Relaxed structures: P4/mmm FePd(001) on F-43m BeS(110)

9 cells of FePd(001) on 4 of BeS(110), with [130] along [1-1-1]; the film is strained by +4.0% and −1.9% in the plane and −1.2% along its normal. The learned potential PET-MAD placed the film on the substrate, for up to three pairs of terminations. DFT then relaxed up to 6 Å on each side of the interface, with the rest of the substrate held and the rest of the film rigid, and the same atoms of each slab alone.

The interface (44 Be, 36 Fe, 36 Pd and 44 S atoms), relaxed in r2SCAN+rVV10:
160
Lattice="6.8798 4.8647 0 -6.8798 4.8647 0 0 0 46.08" pbc="T T F"
S -1.723 3.59 7.134
S 1.717 3.59 7.134
S -1.723 8.455 7.134
S 1.717 8.455 7.134
Be -3.442 4.526 7.625
Be -0.002 4.526 7.625
Be 3.438 4.526 7.625
Be -0.002 9.39 7.625
S 0.002 1.22 8.942
Be -1.718 2.434 8.884
Be 1.722 2.434 8.884
S -3.438 6.085 8.942
S 0.002 6.085 8.942
S 3.441 6.085 8.942
Be -1.718 7.299 8.884
Be 1.722 7.299 8.884
S -1.72 3.641 10.64
S 1.72 3.641 10.64
S -1.72 8.506 10.64
S 1.72 8.506 10.64
Be -3.439 4.861 10.671
Be 0.001 4.861 10.671
Be 3.441 4.861 10.671
Be 0.001 9.726 10.671
S 0 1.216 12.364
Be -1.72 2.432 12.364
Be 1.72 2.432 12.364
S -3.44 6.081 12.364
S 0 6.081 12.364
S 3.44 6.081 12.364
Be -1.72 7.297 12.364
Be 1.72 7.297 12.364
Be 0 0 14.084
S -5.16 3.649 14.084
S -1.72 3.648 14.084
S 1.72 3.648 14.084
S 5.16 3.648 14.084
Be -3.44 4.865 14.084
Be 0 4.865 14.084
Be 3.44 4.865 14.084
S 0 1.216 15.804
Be -1.72 2.432 15.804
Be 1.72 2.432 15.804
S -3.44 6.081 15.804
S 0 6.081 15.804
S 3.44 6.081 15.804
Be -1.72 7.297 15.804
Be 1.72 7.297 15.804
Be 0 0 17.523
S -5.16 3.648 17.523
S -1.72 3.648 17.523
S 1.72 3.648 17.523
S 5.16 3.648 17.523
Be -3.44 4.865 17.523
Be 0 4.865 17.523
Be 3.44 4.865 17.523
S 0 1.216 19.243
Be -1.72 2.432 19.243
Be 1.72 2.432 19.243
S -3.44 6.081 19.243
S 0 6.081 19.243
S 3.44 6.081 19.243
Be -1.72 7.297 19.243
Be 1.72 7.297 19.243
S -5.154 3.694 20.927
S 5.137 3.662 20.943
Be -3.411 4.844 20.938
S -1.701 3.641 20.983
S 1.717 3.637 20.964
Be 0.015 4.853 20.975
Be 3.425 4.875 20.965
Be 6.855 4.863 20.957
Be 1.706 2.327 22.609
S -3.41 6.027 22.647
S 0.034 6.185 22.645
Be -1.739 7.312 22.631
Be 1.761 7.374 22.611
S -0.028 1.164 22.692
Be -1.691 2.458 22.741
S 3.425 6.119 22.665
S 1.889 3.354 24.355
Be 2.903 5.084 24.399
S -1.659 8.387 24.442
Be -3.57 5.165 24.536
S -1.489 3.6 24.566
Be 6.523 5.11 24.555
S 1.898 8.347 24.556
Be 0.33 5.963 24.661
Fe 3.002 2.255 26.073
Fe 0.601 4.228 26.08
Fe -1.64 5.667 26.111
Fe -0.08 7.787 26.108
Fe -0.92 1.973 26.159
Fe -3.187 3.502 26.199
Fe 4.477 4.861 26.168
Fe -5.461 5.14 26.192
Fe 2.138 6.396 26.169
Pd 1.034 2.228 27.871
Pd 2.568 4.376 27.864
Pd 6.38 4.912 27.927
Pd -2.036 7.612 27.925
Pd -1.258 3.829 28.033
Pd -3.545 5.437 27.981
Pd 0.241 5.992 27.977
Pd 4.062 6.56 28.036
Pd 1.771 8.163 28.095
Fe -0.844 1.93 29.799
Fe 2.926 2.522 29.769
Fe -3.168 3.583 29.838
Fe 0.685 4.085 29.788
Fe 4.458 4.615 29.785
Fe -5.499 5.248 29.801
Fe -1.656 5.75 29.814
Fe 2.167 6.217 29.811
Fe -0.169 7.903 29.809
Pd 1.026 2.219 31.639
Pd -1.267 3.841 31.639
Pd 2.555 4.381 31.639
Pd 6.377 4.922 31.639
Pd -3.56 5.462 31.639
Pd 0.262 6.003 31.639
Pd 4.084 6.544 31.639
Pd -2.031 7.625 31.639
Pd 1.791 8.165 31.639
Fe -0.885 1.949 33.478
Fe 2.937 2.49 33.478
Fe -3.178 3.571 33.478
Fe 0.644 4.111 33.478
Fe 4.466 4.652 33.478
Fe -5.471 5.192 33.478
Fe -1.649 5.733 33.478
Fe 2.173 6.273 33.478
Fe -0.12 7.895 33.478
Pd 1.026 2.219 35.317
Pd -1.267 3.841 35.317
Pd 2.555 4.381 35.317
Pd 6.377 4.922 35.317
Pd -3.56 5.462 35.317
Pd 0.262 6.003 35.317
Pd 4.084 6.544 35.317
Pd -2.031 7.625 35.317
Pd 1.791 8.165 35.317
Fe -0.885 1.949 37.157
Fe 2.937 2.49 37.157
Fe -3.178 3.571 37.157
Fe 0.644 4.111 37.157
Fe 4.466 4.652 37.157
Fe -5.471 5.192 37.157
Fe -1.649 5.733 37.157
Fe 2.173 6.273 37.157
Fe -0.12 7.895 37.157
Pd 1.026 2.219 38.996
Pd -1.267 3.841 38.996
Pd 2.555 4.381 38.996
Pd 6.377 4.922 38.996
Pd -3.56 5.462 38.996
Pd 0.262 6.003 38.996
Pd 4.084 6.544 38.996
Pd -2.031 7.625 38.996
Pd 1.791 8.165 38.996

The strained slab of P4/mmm FePd(001) alone (36 Fe and 36 Pd atoms), relaxed in r2SCAN+rVV10:
72
Lattice="6.8798 4.8647 0 -6.8798 4.8647 0 0 0 25.92" pbc="T T F"
Fe -0.756 2.152 6.544
Fe 3.066 2.693 6.544
Fe -3.049 3.774 6.544
Fe 0.773 4.314 6.544
Fe 4.595 4.855 6.544
Fe -5.342 5.395 6.544
Fe -1.52 5.936 6.544
Fe 2.302 6.476 6.544
Fe 0.009 8.098 6.544
Pd 1.155 2.423 8.348
Pd -1.138 4.044 8.348
Pd 2.684 4.585 8.348
Pd 6.506 5.125 8.348
Pd -3.431 5.666 8.348
Pd 0.391 6.206 8.348
Pd 4.213 6.747 8.348
Pd -1.902 7.828 8.348
Pd 1.92 8.368 8.348
Fe -0.756 2.152 10.206
Fe 3.066 2.693 10.206
Fe -3.049 3.774 10.206
Fe 0.773 4.314 10.206
Fe 4.595 4.855 10.206
Fe -5.342 5.395 10.206
Fe -1.52 5.936 10.206
Fe 2.302 6.476 10.206
Fe 0.009 8.098 10.206
Pd 1.155 2.423 12.04
Pd -1.138 4.044 12.04
Pd 2.684 4.585 12.04
Pd 6.506 5.125 12.04
Pd -3.431 5.666 12.04
Pd 0.391 6.206 12.04
Pd 4.213 6.747 12.04
Pd -1.902 7.828 12.04
Pd 1.92 8.368 12.04
Fe -0.756 2.152 13.88
Fe 3.066 2.693 13.88
Fe -3.049 3.774 13.88
Fe 0.773 4.314 13.88
Fe 4.595 4.855 13.88
Fe -5.342 5.395 13.88
Fe -1.52 5.936 13.88
Fe 2.302 6.476 13.88
Fe 0.009 8.098 13.88
Pd 1.155 2.423 15.719
Pd -1.138 4.044 15.719
Pd 2.684 4.585 15.719
Pd 6.506 5.125 15.719
Pd -3.431 5.666 15.719
Pd 0.391 6.206 15.719
Pd 4.213 6.747 15.719
Pd -1.902 7.828 15.719
Pd 1.92 8.368 15.719
Fe -0.756 2.152 17.558
Fe 3.066 2.693 17.558
Fe -3.049 3.774 17.558
Fe 0.773 4.314 17.558
Fe 4.595 4.855 17.558
Fe -5.342 5.395 17.558
Fe -1.52 5.936 17.558
Fe 2.302 6.476 17.558
Fe 0.009 8.098 17.558
Pd 1.155 2.423 19.397
Pd -1.138 4.044 19.397
Pd 2.684 4.585 19.397
Pd 6.506 5.125 19.397
Pd -3.431 5.666 19.397
Pd 0.391 6.206 19.397
Pd 4.213 6.747 19.397
Pd -1.902 7.828 19.397
Pd 1.92 8.368 19.397
